Relaxed point defects in Se3In2 (P21/c)

Each is one defect in a periodic cell, named by the atoms that it adds and removes. Nearby atoms may have rearranged, and its site needn't be the most stable one. Unless it was free, the lattice is the bulk crystal's, which may come from another functional.

One Se vacancy (In24Se35, charge +2), loosely relaxed in r2SCAN+rVV10:
59
Lattice="9.7559 0 -0.0196 0 12.0983 0 -3.1089 0 13.4206" pbc="T T T"
Se 3.26 5.21 0.088
Se 3.239 9.304 0.093
Se 3.25 1.179 0.256
In 1.84 3.243 1.044
In 1.941 7.256 1.013
In 1.763 11.255 1.026
Se 9.334 0.589 1.662
Se -0.285 4.775 1.671
Se -0.368 8.612 1.848
In 7.425 3.279 2.323
In 7.684 10.656 2.267
In 7.178 7.048 2.491
Se 5.574 4.972 3.072
Se 5.644 9.136 3.068
Se 2.425 2.991 3.618
Se 2.568 7.038 3.584
Se 2.496 11.084 3.576
In 0.836 0.966 4.194
In 0.917 5.095 4.23
In 0.933 9.063 4.256
Se 8.301 2.427 4.651
Se 8.501 6.578 4.921
Se 8.545 10.674 4.923
In 6.309 5.221 5.624
In 6.388 9.272 5.622
In 6.523 1.235 6.122
Se 4.971 7.275 6.545
Se 4.966 11.324 6.494
Se 4.917 3.238 6.598
Se 1.609 0.801 6.773
Se 1.604 4.851 6.837
Se 1.627 8.847 6.831
In 0.224 6.867 7.799
In 0.291 10.892 7.794
In 0.416 2.815 7.891
Se -1.867 1.557 8.416
Se -1.926 9.56 8.431
Se -1.962 5.488 8.476
In 5.725 7.05 9.146
In 5.718 11.094 9.136
In 5.721 3.083 9.195
Se 4.107 9.089 9.711
Se 4.145 1.039 9.802
Se 4.075 5.079 9.824
Se 0.938 7.086 10.332
Se 1.04 11.081 10.322
Se 0.975 3.052 10.423
In -0.675 9.099 10.941
In -0.709 5.071 10.956
In -0.501 0.959 11.097
Se -2.66 11.554 11.648
Se 6.974 3.456 11.7
Se 6.991 7.534 11.724
In 4.73 8.83 12.245
In 4.898 0.793 12.344
In 4.79 4.844 12.365
Se 3.464 10.88 13.248
Se 3.395 6.856 13.305
Se 3.424 2.751 13.352

One Se vacancy (In24Se35, charge -2), relaxed in r2SCAN+rVV10:
59
Lattice="9.7559 0 -0.0196 0 12.0983 0 -3.1089 0 13.4206" pbc="T T T"
Se 3.158 1.041 0.079
Se 3.262 9.167 0.086
Se 3.16 5.063 0.218
In 1.737 7.198 0.913
In 1.64 3.024 1.036
In 1.664 11.109 0.991
Se -0.343 8.904 1.51
Se -0.343 0.834 1.642
Se 9.29 4.72 1.803
In 7.128 3.155 2.293
In 7.267 7.082 2.398
In 7.293 11.203 2.481
Se 5.624 5.091 3.249
Se 5.735 9.125 3.154
Se 5.749 1.152 3.272
Se 2.439 7.083 3.473
Se 2.542 11.137 3.496
Se 2.479 3.007 3.566
In 0.861 1.014 4.335
In 0.879 5.037 4.275
In 1.06 9.144 4.4
Se -1.095 6.95 4.886
Se -1.037 10.809 4.957
Se 8.541 2.837 5.176
In 6.763 5.163 5.682
In 6.52 9.194 5.707
In 5.838 1.796 5.992
Se 5.03 7.081 6.479
Se 5.067 11.242 6.571
Se 1.704 5.03 6.806
Se 1.758 1.012 6.861
Se 1.755 9.029 6.944
In 0.148 3.01 7.612
In 0.168 7.028 7.722
In 0.193 11.1 7.683
Se 7.805 4.949 8.26
Se -1.906 8.887 8.376
Se -1.863 0.869 8.549
In 5.79 7.069 9.047
In 5.861 2.927 9.084
In 5.706 11.111 9.13
Se 4.201 4.991 9.672
Se 4.127 1.014 9.886
Se 4.201 9.038 9.915
Se 0.889 3.052 10.186
Se 1.031 11.021 10.224
Se 0.868 6.987 10.278
In -0.538 0.935 10.928
In -0.664 9.097 10.958
In -0.737 4.993 11.081
Se 7.028 11.006 11.63
Se 6.958 3.079 11.715
Se 7 6.927 11.702
In 4.922 4.983 12.237
In 4.948 0.985 12.434
In 4.966 9.052 12.479
Se 3.349 3.02 13.162
Se 3.431 6.966 13.258
Se 3.416 11.08 13.319

One In vacancy (In23Se36, charge -3), relaxed in r2SCAN+rVV10:
59
Lattice="9.7559 0 -0.0196 0 12.0983 0 -3.1089 0 13.4206" pbc="T T T"
Se 3.181 1.181 0.135
Se 6.675 2.826 0.088
Se 3.387 5.246 0.064
Se 3.03 9.175 0.201
In 1.883 3.311 1.025
In 1.618 7.016 1.088
In 1.736 11.284 1.107
Se -0.144 4.928 1.641
Se 9.286 8.688 1.787
Se -0.362 0.615 1.87
In 7.159 7.1 2.303
In 7.195 11.212 2.417
Se 5.882 4.974 2.92
Se 5.59 1.046 2.965
Se 5.661 9.121 3.097
Se 2.505 3.018 3.601
Se 2.531 7.055 3.609
Se 2.532 11.068 3.635
In 0.887 5.069 4.25
In 0.911 9.086 4.248
In 0.87 1.022 4.278
Se -1.169 10.673 5.068
Se -1.172 6.665 5.154
Se -1.157 2.628 5.259
In 6.292 1.279 5.378
In 6.358 5.194 5.401
In 6.427 9.236 5.63
Se 5.101 11.318 6.547
Se 5.038 3.252 6.581
Se 5.063 7.213 6.573
Se 1.692 4.808 6.829
Se 1.694 8.845 6.837
Se 1.693 0.737 6.856
In 0.19 2.758 7.639
In 0.203 6.809 7.656
In 0.229 10.832 7.725
Se -1.91 9.393 8.517
Se -1.923 5.332 8.581
Se -1.962 1.224 8.654
In 5.845 11.195 9.134
In 5.837 3.075 9.168
In 5.776 7.052 9.18
Se 4.114 1.08 9.703
Se 4.149 5.056 9.814
Se 4.209 9.16 9.758
Se 0.946 2.99 10.201
Se 0.987 7.065 10.208
Se 0.926 11.085 10.316
In -0.687 0.991 11.009
In -0.597 5.009 10.96
In -0.614 9.012 10.986
Se -2.715 3.435 11.736
Se 7.04 7.439 11.665
Se 6.846 11.475 11.806
In 4.628 0.889 12.262
In 4.978 9.039 12.313
In 4.756 4.775 12.408
Se 3.486 6.989 13.114
Se 3.355 10.894 13.249

One In vacancy (In23Se36, charge -2, atomic moments summing to 0.6 μB), relaxed in r2SCAN+rVV10:
59
Lattice="9.7559 0 -0.0196 0 12.0983 0 -3.1089 0 13.4206" pbc="T T T"
Se 3.211 1.163 0.122
Se 6.516 2.747 0.088
Se 3.348 5.219 0.062
Se 3.044 9.154 0.212
In 1.796 3.272 0.952
In 1.732 11.285 1.043
In 1.607 7.021 1.067
Se -0.189 5.001 1.647
Se -0.354 0.663 1.79
Se 9.254 8.745 1.852
In 7.101 7.161 2.273
In 7.356 11.079 2.377
Se 5.735 1.073 2.816
Se 5.862 5.025 2.94
Se 5.638 9.171 3.17
Se 2.462 3.054 3.534
Se 2.513 7.066 3.587
Se 2.546 11.105 3.58
In 0.9 1.025 4.272
In 0.884 5.096 4.304
In 0.933 9.115 4.251
Se -1.142 10.734 5.019
Se -1.096 2.652 5.205
Se -1.207 6.678 5.221
In 6.373 1.321 5.326
In 6.273 5.267 5.424
In 6.484 9.257 5.695
Se 5.095 11.388 6.449
Se 5.032 3.238 6.535
Se 5.01 7.261 6.602
Se 1.697 8.826 6.821
Se 1.72 0.742 6.873
Se 1.698 4.797 6.864
In 0.191 2.74 7.642
In 0.167 6.792 7.645
In 0.28 10.822 7.73
Se -1.903 9.435 8.454
Se -1.977 1.266 8.669
Se -1.975 5.277 8.653
In 5.799 3.074 9.146
In 5.838 11.211 9.059
In 5.706 6.977 9.205
Se 4.212 9.153 9.701
Se 4.141 1.059 9.796
Se 4.14 4.986 9.974
Se 0.947 2.984 10.214
Se 0.96 7.056 10.179
Se 0.933 11.053 10.321
In -0.654 0.971 11.007
In -0.608 4.987 10.976
In -0.624 9.003 10.999
Se 7.011 7.45 11.663
Se 7.01 3.341 11.83
Se 6.911 11.389 11.774
In 4.926 9.027 12.25
In 4.786 0.867 12.356
In 4.842 4.761 12.622
Se 3.444 6.969 13.097
Se 3.385 10.892 13.245

One interstitial Se atom (In24Se37, charge -2), relaxed in r2SCAN+rVV10:
61
Lattice="9.7559 0 -0.0196 0 12.0983 0 -3.1089 0 13.4206" pbc="T T T"
Se 3.459 9.067 0.021
Se 3.231 1.162 0.099
Se 3.233 4.952 0.113
Se 9.462 10.191 0.912
In 1.5 3.062 1
In 2.199 7.064 1.136
In 2.299 11.099 1.109
Se 9.278 1.221 1.615
Se 9.298 4.979 1.814
Se -0.09 8.207 2.104
In 7.346 3.036 2.31
In 7.128 6.886 2.413
In 7.173 11.166 2.365
Se 5.767 9.033 3.133
Se 5.687 1.075 3.165
Se 5.625 4.903 3.184
Se 2.405 3.009 3.516
Se 2.728 6.96 3.72
Se 2.644 11.162 3.65
In 0.77 1.015 4.277
In 0.909 5.066 4.334
In 1.194 9.087 4.424
Se -1.046 10.906 4.818
Se 8.511 2.897 5.083
Se 8.567 6.814 5.06
In 6.44 1.189 5.724
In 6.471 5.088 5.722
In 6.602 9.118 5.697
Se 4.856 3.13 6.534
Se 4.972 7.146 6.516
Se 5.04 11.167 6.486
Se 1.676 0.953 6.807
Se 1.649 4.985 6.9
Se 1.653 9 6.974
In 0.114 2.95 7.621
In 0.066 11.098 7.641
In 0.036 6.974 7.692
Se 7.79 1.101 8.245
Se 7.792 9.088 8.295
Se 7.758 5.104 8.387
In 5.718 3.109 9.067
In 5.781 7.131 9.072
In 5.678 11.226 9.053
Se 4.115 9.162 9.74
Se 4.086 1.135 9.802
Se 4.124 5.155 9.811
Se 0.813 3.022 10.208
Se 0.929 11.052 10.179
Se 0.806 7.047 10.25
In -0.609 0.94 10.938
In -0.802 9.108 10.937
In -0.785 5.042 10.983
Se 7.039 11.43 11.4
Se 6.955 3.294 11.731
Se 6.913 7.305 11.75
In 4.867 1.041 12.348
In 4.921 5.053 12.329
In 4.688 9.033 12.272
Se 3.352 3.078 13.2
Se 3.276 11.149 13.184
Se 3.342 7.008 13.266

One interstitial In atom (In25Se36, charge +3), relaxed in r2SCAN+rVV10:
61
Lattice="9.7559 0 -0.0196 0 12.0983 0 -3.1089 0 13.4206" pbc="T T T"
Se 3.28 5.181 0.147
Se 3.139 9.302 0.138
Se 3.068 0.998 0.197
In 1.242 11.101 0.856
In 1.774 3.218 1.01
In 1.734 7.151 0.982
Se 9.367 8.892 1.561
Se 9.337 0.877 1.736
Se -0.37 4.79 1.707
In 4.424 11.146 1.701
In 7.265 3.089 2.406
In 7.233 6.942 2.396
In 7.633 11.052 2.526
Se 5.764 0.868 3.145
Se 5.764 9.12 3.101
Se 5.6 4.998 3.167
Se 2.3 11.047 3.44
Se 2.514 7.09 3.52
Se 2.527 3.057 3.552
In 0.888 1.141 4.231
In 0.915 5.088 4.198
In 0.852 8.926 4.39
Se 8.436 2.659 4.846
Se 8.579 6.791 4.761
Se -1.099 10.688 5.02
In 6.435 5.253 5.688
In 6.443 9.315 5.718
In 6.371 1.25 5.813
Se 4.997 7.298 6.52
Se 4.944 11.291 6.543
Se 4.918 3.276 6.556
Se 1.655 0.827 6.784
Se 1.622 4.826 6.786
Se 1.738 8.863 6.914
In 0.341 10.903 7.786
In 0.335 2.827 7.855
In 0.398 6.849 7.877
Se -1.927 1.506 8.415
Se -1.878 5.549 8.392
Se -1.907 9.588 8.457
In 5.69 3.021 9.117
In 5.761 7.065 9.09
In 5.65 11.071 9.133
Se 4.08 1.031 9.778
Se 4.181 5.076 9.833
Se 4.168 9.04 9.903
Se 1.012 11.099 10.341
Se 0.947 3.01 10.399
Se 1.048 7.017 10.397
In -0.651 0.956 10.945
In -0.575 9.037 10.856
In -0.672 5.043 11.017
Se 7.01 3.396 11.735
Se -2.601 7.465 11.741
Se 6.913 11.567 11.657
In 4.773 0.961 12.318
In 4.832 4.844 12.389
In 4.909 8.825 12.443
Se 3.322 2.889 13.303
Se 3.399 6.867 13.281
Se 3.511 10.958 13.369

One interstitial In atom (In25Se36, charge +1), relaxed in r2SCAN+rVV10:
61
Lattice="9.7559 0 -0.0196 0 12.0983 0 -3.1089 0 13.4206" pbc="T T T"
Se 3.339 5.102 0.117
Se 3.131 0.975 0.156
Se 3.173 9.205 0.191
In 1.299 11.134 0.87
In 1.752 3.165 0.953
In 1.719 7.022 0.975
Se 9.367 5.136 1.626
In 4.489 11.132 1.64
Se 9.35 9.068 1.679
Se -0.404 1.054 1.811
In 7.298 7.025 2.339
In 7.257 3.058 2.401
In 7.65 11.121 2.532
Se 5.666 5.073 3.107
Se 5.768 0.921 3.199
Se 5.821 9.176 3.16
Se 2.401 11.072 3.425
Se 2.504 3.022 3.487
Se 2.41 7.012 3.531
In 0.889 1.075 4.294
In 0.848 4.962 4.256
In 0.828 9.003 4.326
Se 8.54 3.15 4.879
Se 8.454 7.21 5.003
Se -1.045 11.185 5.061
In 6.474 5.065 5.647
In 6.592 0.996 5.795
In 6.504 9.033 5.8
Se 4.905 3.031 6.375
Se 4.865 7.045 6.464
Se 4.976 11.082 6.498
Se 1.59 4.928 6.839
Se 1.753 8.922 6.847
Se 1.701 0.905 6.852
In 0.16 6.972 7.717
In 0.263 2.883 7.807
In 0.346 10.916 7.755
Se 7.749 1.454 8.406
Se -1.883 9.469 8.405
Se 7.758 5.431 8.477
In 5.524 2.94 8.91
In 5.576 6.919 8.983
In 5.656 11.005 9.056
Se 4.077 0.935 9.83
Se 4.159 4.931 9.942
Se 4.206 8.967 9.894
Se 1.062 7.056 10.216
Se 0.916 3.022 10.336
Se 0.909 11.127 10.323
In -0.54 8.996 10.943
In -0.77 1.02 10.983
In -0.607 5.107 11
Se 6.855 11.307 11.737
Se -2.532 7.329 11.854
Se -2.761 3.116 11.972
In 4.942 1.083 12.33
In 5.029 8.957 12.437
In 4.887 4.89 12.516
Se 3.42 7.002 13.215
Se 3.321 2.911 13.308
Se 3.525 11.068 13.376

Se in place of one In atom (In23Se37, charge +1), loosely relaxed in r2SCAN+rVV10:
60
Lattice="9.7559 0 -0.0196 0 12.0983 0 -3.1089 0 13.4206" pbc="T T T"
Se 3.224 5.247 0.113
Se 3.169 9.278 0.109
Se 3.189 1.187 0.18
In 1.823 3.249 1.048
In 1.817 7.249 1.064
In 1.744 11.274 1.053
Se -0.35 4.689 1.675
Se -0.393 8.68 1.726
Se 9.331 0.638 1.772
In 7.278 7.062 2.431
In 7.361 3.086 2.451
In 7.346 11.022 2.469
Se 5.698 5.027 3.14
Se 5.65 9.058 3.092
Se 5.735 1.024 3.345
Se 2.519 2.995 3.586
Se 2.525 7.02 3.595
Se 2.478 11.059 3.589
In 0.886 1.018 4.244
In 0.882 5.016 4.226
In 0.891 9.037 4.234
Se 8.604 2.826 4.929
Se -1.123 6.723 4.946
Se 8.534 10.696 4.967
In 6.34 9.286 5.648
Se 6.53 1.113 5.694
In 6.545 5.191 5.665
Se 5.086 2.971 6.436
Se 5.014 7.186 6.548
Se 4.876 11.358 6.504
Se 1.606 0.813 6.829
Se 1.714 4.808 6.805
Se 1.668 8.876 6.816
In 0.308 6.829 7.723
In 0.261 2.852 7.781
In 0.267 10.875 7.767
Se -1.905 5.435 8.377
Se -1.95 9.533 8.426
Se -1.915 1.424 8.485
In 5.748 7.056 9.14
In 5.736 11.127 9.137
In 5.773 2.963 9.209
Se 4.154 5.007 9.72
Se 4.119 9.106 9.749
Se 4.087 1.02 9.798
Se 0.964 3.031 10.33
Se 0.939 7.064 10.288
Se 0.958 11.079 10.321
In -0.68 9.059 10.948
In -0.611 0.984 11.007
In -0.651 5.035 10.96
Se 6.987 7.471 11.632
Se 7.001 3.463 11.675
Se 6.992 11.537 11.686
In 4.79 0.798 12.349
In 4.79 4.82 12.335
In 4.795 8.88 12.31
Se 3.415 6.853 13.249
Se 3.403 2.796 13.328
Se 3.406 10.892 13.309

In in place of one Se atom (In25Se35, charge +1), relaxed in r2SCAN+rVV10:
60
Lattice="9.7559 0 -0.0196 0 12.0983 0 -3.1089 0 13.4206" pbc="T T T"
Se 3.348 4.996 0.097
Se 3.487 9.158 0.154
Se 3.184 1.045 0.283
In 2.02 7.107 0.875
In 1.73 10.983 0.904
In 1.627 3.152 0.952
Se -0.274 9.191 1.615
Se 9.178 1.089 1.74
Se -0.298 5.094 1.851
In 7.578 3.233 2.331
In 7.559 10.946 2.31
In 7.226 6.988 2.478
In 4.553 0.905 2.934
Se 5.68 4.908 3.138
Se 5.765 9.147 3.145
Se 2.469 2.931 3.509
Se 2.545 7.035 3.472
Se 2.405 11.132 3.507
In 0.74 1.017 4.302
In 0.935 5.073 4.274
In 0.876 8.955 4.304
Se 8.531 2.97 4.946
Se 8.479 11.194 4.941
Se 8.557 7.116 4.991
In 6.481 5.053 5.688
In 6.508 9.131 5.718
In 6.746 1.017 5.997
Se 4.911 7.108 6.422
Se 4.982 2.978 6.457
Se 4.967 11.17 6.481
Se 1.707 0.849 6.828
Se 1.572 4.915 6.838
Se 1.746 8.923 6.836
In 0.104 6.987 7.703
In 0.306 10.914 7.744
In 0.308 2.82 7.788
Se -1.889 9.433 8.365
Se -1.879 1.367 8.468
Se 7.683 5.357 8.468
In 5.712 3.019 9.047
In 5.549 6.922 8.963
In 5.732 11.029 9.055
Se 3.982 4.95 9.765
Se 4.221 0.964 9.866
Se 4.267 8.998 9.924
Se 0.998 6.974 10.2
Se 1.053 10.998 10.282
Se 0.857 2.989 10.363
In -0.512 0.851 11.048
In -0.739 5.072 11.024
In -0.5 8.959 11.05
Se 6.859 3.363 11.841
Se -2.631 11.454 11.787
Se -2.558 7.341 11.884
In 4.634 4.822 12.292
In 4.953 0.97 12.429
In 5.02 8.949 12.487
Se 3.465 11.019 13.248
Se 3.487 6.943 13.298
Se 3.274 2.861 13.374

In in place of one Se atom (In25Se35, charge +3), relaxed in r2SCAN+rVV10:
60
Lattice="9.7559 0 -0.0196 0 12.0983 0 -3.1089 0 13.4206" pbc="T T T"
Se 3.203 1.211 0.148
Se 3.287 5.269 0.101
Se 3.252 9.328 0.091
In 1.866 7.307 0.988
In 1.737 11.297 0.976
In 1.915 3.285 1.059
Se -0.293 4.608 1.921
Se -0.262 8.735 1.936
Se -0.423 0.641 1.968
In 7.328 3.03 2.344
In 7.402 7.105 2.348
In 7.215 11.143 2.262
Se 5.843 5.091 3.129
Se 5.76 1.071 3.177
Se 5.865 9.107 3.182
Se 2.759 6.891 3.485
Se 2.694 10.989 3.474
Se 2.49 2.906 3.675
In 1.014 0.737 4.24
In 1.263 8.919 4.219
In 0.989 5.1 4.26
Se -0.981 6.936 5.135
Se -1.125 10.994 5.287
Se 8.21 3.021 5.364
In 6.771 0.789 5.643
In 6.782 5.277 5.607
In 6.488 9.185 5.766
In 3.863 2.771 6.274
Se 5.042 7.043 6.486
Se 4.913 11.231 6.503
Se 1.592 0.922 6.806
Se 1.692 4.782 6.815
Se 1.781 8.888 6.814
In 0.009 2.878 7.679
In 0.256 6.872 7.681
In 0.198 10.795 7.663
Se 7.625 1.333 8.473
Se -1.929 5.352 8.5
Se 7.733 9.345 8.465
In 5.811 7.11 9.08
In 5.702 11.112 9.079
In 5.864 3.035 9.449
Se 4.161 5.035 9.619
Se 4.064 1.07 9.682
Se 4.096 9.079 9.7
Se 0.851 2.973 10.202
Se 0.97 7.042 10.226
Se 0.849 11.1 10.2
In -0.715 0.977 11.009
In -0.621 5.022 10.967
In -0.628 9.01 10.968
Se 7.007 7.514 11.744
Se 6.965 3.562 11.839
Se 6.902 11.581 11.783
In 4.655 0.861 12.222
In 4.672 4.908 12.21
In 4.81 8.941 12.207
Se 3.359 2.883 13.227
Se 3.438 6.943 13.24
Se 3.349 10.904 13.163

In in place of one Se atom (In25Se35, charge +5), relaxed in r2SCAN+rVV10:
60
Lattice="9.7559 0 -0.0196 0 12.0983 0 -3.1089 0 13.4206" pbc="T T T"
Se 6.517 2.76 -0.001
Se 3.208 1.036 0.225
Se 3.409 5.073 0.179
Se 3.438 9.287 0.156
In 1.743 3.199 0.932
In 2.101 7.208 0.924
In 1.542 10.984 0.935
Se -0.178 8.908 1.559
Se -0.382 0.726 1.697
Se -0.192 4.801 1.866
In 7.711 10.711 2.244
In 7.479 3.295 2.368
In 6.908 7.041 2.51
In 3.864 0.92 2.735
Se 5.68 9.246 3.191
Se 5.572 4.901 3.26
Se 2.585 7.127 3.538
Se 2.446 2.904 3.576
Se 2.514 11.012 3.556
In 0.708 0.874 4.293
In 0.857 5.29 4.26
In 0.687 8.809 4.339
Se 8.318 2.527 4.737
Se 8.463 6.906 4.719
Se -1.052 10.803 4.81
In 6.306 5.247 5.821
In 6.523 9.271 5.752
In 6.52 1.282 6.149
Se 5.001 11.343 6.426
Se 4.924 7.33 6.549
Se 4.845 3.205 6.615
Se 1.628 4.845 6.726
Se 1.667 0.819 6.795
Se 1.704 8.824 6.821
In 0.401 10.862 7.775
In 0.434 2.849 7.871
In 0.336 6.869 7.861
Se -1.914 5.526 8.29
Se -1.876 9.613 8.329
Se -1.885 1.648 8.459
In 5.764 7.046 9.092
In 5.731 11.063 9.08
In 5.619 3.046 9.186
Se 4.094 5.089 9.829
Se 4.189 0.972 9.889
Se 4.225 9.055 9.861
Se 1.115 11.01 10.301
Se 0.962 3.002 10.437
Se 1.04 6.967 10.355
In -0.521 0.873 10.791
In -0.494 9.028 11.037
In -0.664 5.057 11.084
Se -2.56 7.448 11.684
Se -2.578 11.569 11.688
Se 6.987 3.493 11.788
In 4.723 4.811 12.347
In 4.945 0.808 12.432
In 4.985 8.847 12.396
Se 3.49 6.882 13.333
Se 3.501 10.886 13.252

In in place of one Se atom (In25Se35, charge -1), loosely relaxed in r2SCAN+rVV10:
60
Lattice="9.7559 0 -0.0196 0 12.0983 0 -3.1089 0 13.4206" pbc="T T T"
Se 3.295 1.215 0.089
Se 3.292 5.286 0.109
Se 3.287 9.184 0.078
In 1.867 3.283 0.955
In 1.701 7.246 0.973
In 1.934 11.238 1.001
Se -0.362 4.738 1.674
Se -0.402 8.807 1.812
In 6.616 11.165 2.194
In -0.491 11.92 2.215
In 7.28 7.175 2.406
In 7.231 3.141 2.506
Se 5.702 5.167 3.122
Se 5.474 1.206 3.2
Se 5.542 9.028 3.209
Se 2.496 3.112 3.53
Se 2.502 7.022 3.508
Se 2.728 11.051 3.607
In 0.999 1.046 4.315
In 0.884 5.081 4.303
In 1.094 9.12 4.329
Se 8.446 2.94 4.984
Se -1.142 6.848 5.078
Se -1.165 10.82 5.21
In 6.452 1.145 5.695
In 6.553 5.075 5.673
In 6.519 9.153 5.705
Se 4.919 3.16 6.52
Se 5.046 7.117 6.53
Se 5.033 11.19 6.583
Se 1.728 0.918 6.839
Se 1.648 4.925 6.875
Se 1.739 8.915 6.896
In 0.174 10.949 7.575
In 0.112 6.958 7.67
In 0.264 2.897 7.777
Se -1.906 1.369 8.402
Se -1.933 5.246 8.495
Se -1.952 9.144 8.554
In 5.778 3.09 9.043
In 5.809 7.091 9.096
In 5.72 11.078 9.14
Se 4.095 1.103 9.648
Se 4.121 9.056 9.819
Se 4.234 5.076 9.919
Se 0.852 11.111 10.146
Se 0.966 7.01 10.216
Se 1.028 2.983 10.306
In -0.675 1.023 10.97
In -0.575 4.977 10.973
In -0.596 8.996 10.957
Se 6.91 11.457 11.614
Se -2.624 3.307 11.741
Se 6.987 7.336 11.822
In 4.701 0.804 12.127
In 4.814 8.891 12.358
In 5.066 4.956 12.455
Se 3.189 10.926 12.981
Se 3.606 2.829 13.318
Se 3.403 6.888 13.273

In in place of one Se atom (In25Se35, charge -3), relaxed in r2SCAN+rVV10:
60
Lattice="9.7559 0 -0.0196 0 12.0983 0 -3.1089 0 13.4206" pbc="T T T"
Se 3.317 1.035 0.097
Se 3.267 9.067 0.075
Se 3.207 5.067 0.169
In 1.691 3.022 0.943
In 1.739 11.061 0.902
In 1.69 7.101 0.976
Se -0.343 8.851 1.591
In -0.354 0.811 1.66
Se 9.278 4.971 1.787
In 7.262 3.118 2.443
In 7.369 7.045 2.361
In 7.252 11.094 2.449
Se 5.678 1.07 3.204
Se 5.699 5.116 3.217
Se 5.74 9.064 3.173
Se 2.458 3.011 3.521
Se 2.514 7.075 3.512
Se 2.461 11.07 3.518
In 0.933 5.07 4.28
In 0.918 9.066 4.329
In 0.85 1.012 4.413
Se -1.111 7.077 5.028
Se 8.523 3.01 5.112
Se -1.189 10.993 5.218
In 6.488 1.066 5.733
In 6.547 9.109 5.724
In 6.524 5.049 5.753
Se 4.913 3.052 6.538
Se 4.997 7.106 6.538
Se 4.981 11.119 6.587
Se 1.65 5.013 6.842
Se 1.711 1.017 6.902
Se 1.711 9.025 6.883
In 0.155 11.064 7.641
In 0.09 3.005 7.685
In 0.099 7.037 7.672
Se 7.808 5.107 8.299
Se -1.939 1.11 8.4
Se -1.962 8.984 8.488
In 5.753 3.014 9.066
In 5.769 7.061 9.106
In 5.724 11.074 9.135
Se 4.129 1.035 9.843
Se 4.168 5.041 9.843
Se 4.16 9.044 9.925
Se 0.895 3.04 10.22
Se 0.887 7.015 10.232
Se 0.954 11.103 10.173
In -0.636 0.989 11.002
In -0.714 5.035 11.03
In -0.62 9.092 10.952
Se 7.054 11.122 11.539
Se 7.043 3.109 11.633
Se 6.98 6.976 11.752
In 5.019 1.064 12.316
In 4.945 5.059 12.385
In 4.905 9.043 12.476
Se 3.45 11.162 13.234
Se 3.438 3.053 13.279
Se 3.353 7.021 13.254

In in place of one Se atom (In25Se35, charge +4, atomic moments summing to 0.6 μB), relaxed in r2SCAN+rVV10:
60
Lattice="9.7559 0 -0.0196 0 12.0983 0 -3.1089 0 13.4206" pbc="T T T"
Se 3.369 5.08 0.186
Se 3.404 9.271 0.155
Se 3.163 1.043 0.274
In 1.733 3.178 0.972
In 2.061 7.209 0.953
In 1.551 11.027 0.953
Se -0.196 8.932 1.517
Se 9.287 0.754 1.643
Se -0.224 4.803 1.824
In 7.664 10.727 2.244
In 7.481 3.237 2.351
In 6.965 7.025 2.508
In 4.201 0.918 2.849
Se 5.593 4.889 3.238
Se 5.669 9.208 3.179
Se 2.587 7.114 3.549
Se 2.455 11.056 3.527
Se 2.423 2.884 3.569
In 0.912 5.21 4.234
In 0.729 0.893 4.275
In 0.763 8.878 4.333
Se 8.342 2.532 4.745
Se 8.522 6.891 4.705
Se -1.076 10.802 4.793
In 6.534 9.276 5.732
In 6.347 5.262 5.787
In 6.527 1.285 6.137
Se 5.007 11.34 6.434
Se 4.945 7.328 6.541
Se 4.874 3.227 6.609
Se 1.657 0.826 6.804
Se 1.613 4.841 6.751
Se 1.704 8.841 6.843
In 0.394 10.883 7.8
In 0.397 2.842 7.882
In 0.326 6.875 7.852
Se -1.916 5.515 8.276
Se -1.87 9.602 8.312
Se -1.891 1.595 8.47
In 5.761 7.043 9.095
In 5.748 11.071 9.094
In 5.647 3.044 9.191
Se 4.092 5.087 9.813
Se 4.18 0.98 9.88
Se 4.218 9.063 9.851
Se 1.098 11.018 10.324
Se 0.951 3.019 10.44
Se 1.028 6.978 10.352
In -0.501 0.891 10.942
In -0.52 9.031 11.037
In -0.679 5.07 11.09
Se -2.582 7.427 11.644
Se -2.609 11.534 11.665
Se 6.978 3.485 11.76
In 4.721 4.81 12.337
In 4.915 0.8 12.433
In 4.972 8.853 12.391
Se 3.46 10.878 13.243
Se 3.487 6.879 13.331
Se 3.375 2.777 13.392

In in place of one Se atom (In25Se35, charge -2, atomic moments summing to 0.6 μB), relaxed in r2SCAN+rVV10:
60
Lattice="9.7559 0 -0.0196 0 12.0983 0 -3.1089 0 13.4206" pbc="T T T"
Se 3.294 1.175 0.115
Se 3.326 5.253 0.109
Se 3.249 9.161 0.075
In 1.88 3.262 0.947
In 1.691 7.182 0.975
In 1.852 11.213 0.969
Se -0.339 4.785 1.637
Se 9.346 8.825 1.653
In 6.641 11.151 2.166
In -0.489 12.007 2.325
In 7.287 7.17 2.366
In 7.236 3.159 2.511
Se 5.715 5.183 3.141
Se 5.542 1.189 3.242
Se 5.533 9.025 3.177
Se 2.561 3.151 3.51
Se 2.472 7.005 3.506
Se 2.621 11.012 3.6
In 1.084 1.124 4.339
In 0.839 5.051 4.312
In 0.984 9.044 4.37
Se 8.536 3.077 4.95
Se -1.14 7.016 5.043
Se 8.541 10.912 5.214
In 6.524 1.036 5.746
In 6.601 5.074 5.692
In 6.483 9.142 5.679
Se 4.971 3.112 6.481
Se 5.04 7.092 6.544
Se 4.956 11.124 6.591
Se 1.713 1.002 6.877
Se 1.648 4.988 6.865
Se 1.757 8.98 6.919
In 0.182 11.008 7.581
In 0.115 7.026 7.68
In 0.179 2.985 7.78
Se -1.935 1.247 8.384
Se -1.92 5.131 8.43
Se -1.943 9.082 8.549
In 5.786 3.074 9.013
In 5.8 7.085 9.109
In 5.729 11.076 9.127
Se 4.097 1.102 9.666
Se 4.235 5.054 9.899
Se 4.162 9.053 9.896
Se 0.995 6.995 10.206
Se 0.837 11.12 10.156
Se 0.969 3.024 10.297
In -0.569 8.971 10.943
In -0.704 1.043 10.994
In -0.654 5.036 10.998
Se -2.661 3.19 11.746
Se 6.89 11.368 11.672
Se -2.69 7.152 11.755
In 4.732 0.83 12.142
In 5.059 4.957 12.439
In 4.941 8.958 12.441
Se 3.171 10.969 12.989
Se 3.427 6.922 13.23
Se 3.585 2.844 13.334
